Relaxed structures: Ac2GeI2

In Ac2GeI2, one Ge atom in 7 was replaced by As or Sn. All runs used one cell of 35 atoms, in which the atoms and the lattice relaxed.

Ac2GeI2 (R-3m), relaxed in rev-vdW-DF2 (VASP):
{"group": "R-3m", "cell": {"a": 4.634, "c": 32.898}, "sites": [["Ac", "6c", 0, 0, 0.3859], ["Ge", "3a", 0, 0, 0], ["I", "6c", 0, 0, 0.2164]]}

As substituting for Ge in Ac2GeI2 (R-3m), 1 in 7, spin-polarized, relaxed in rev-vdW-DF2 (VASP):
{"group": "R-3", "cell": {"a": 12.207, "c": 32.95}, "sites": [["Ac", "6c", 0, 0, 0.3857], ["Ac", "18f", 0.0474, 0.2381, 0.2806], ["Ac", "18f", 0.0483, 0.2409, 0.0524], ["As", "3a", 0, 0, 0], ["Ge", "18f", 0.0486, 0.2392, 0.6667], ["I", "6c", 0, 0, 0.2161], ["I", "18f", 0.0465, 0.2378, 0.4506], ["I", "18f", 0.0473, 0.2361, 0.8833]]}

Sn substituting for Ge in Ac2GeI2 (R-3m), 1 in 7, relaxed in rev-vdW-DF2 (VASP):
{"group": "R-3", "cell": {"a": 12.321, "c": 32.878}, "sites": [["Ac", "6c", 0, 0, 0.3855], ["Ac", "18f", 0.046, 0.8088, 0.281], ["Ac", "18f", 0.0494, 0.8042, 0.054], ["Ge", "18f", 0.0463, 0.809, 0.6667], ["I", "6c", 0, 0, 0.2168], ["I", "18f", 0.0481, 0.8097, 0.8832], ["I", "18f", 0.053, 0.8153, 0.4507], ["Sn", "3a", 0, 0, 0]]}
